Relaxed crystal structures

AlP (Aem2), relaxed in r2SCAN:
{"group": "Aem2", "cell": {"a": 6.977, "b": 11.815, "c": 6.34}, "sites": [["Al", "8d", 0.1479, 0.0947, 0], ["Al", "4c", 0.3493, 0.25, 0.5067], ["P", "8d", 0.1769, 0.0943, 0.3744], ["P", "4c", 0.3324, 0.25, 0.8786]]}

AlP (Cmc21), relaxed in r2SCAN:
{"group": "Cmc2_1", "cell": {"a": 19.682, "b": 7.107, "c": 6.341}, "sites": [["Al", "4a", 0, 0.3476, 0.506], ["Al", "8b", 0.0919, 0.1486, -0.0005], ["Al", "8b", 0.2057, 0.1402, 0.5009], ["P", "4a", 0, 0.3369, 0.8787], ["P", "8b", 0.0922, 0.1716, 0.3743], ["P", "8b", 0.2056, 0.1746, 0.8725]]}

AlP (Aem2), relaxed in r2SCANh:
{"group": "Aem2", "cell": {"a": 6.969, "b": 11.803, "c": 6.334}, "sites": [["Al", "8d", 0.1479, 0.0948, 0], ["Al", "4c", 0.3493, 0.25, 0.5067], ["P", "8d", 0.1769, 0.0942, 0.3744], ["P", "4c", 0.3324, 0.25, 0.8785]]}
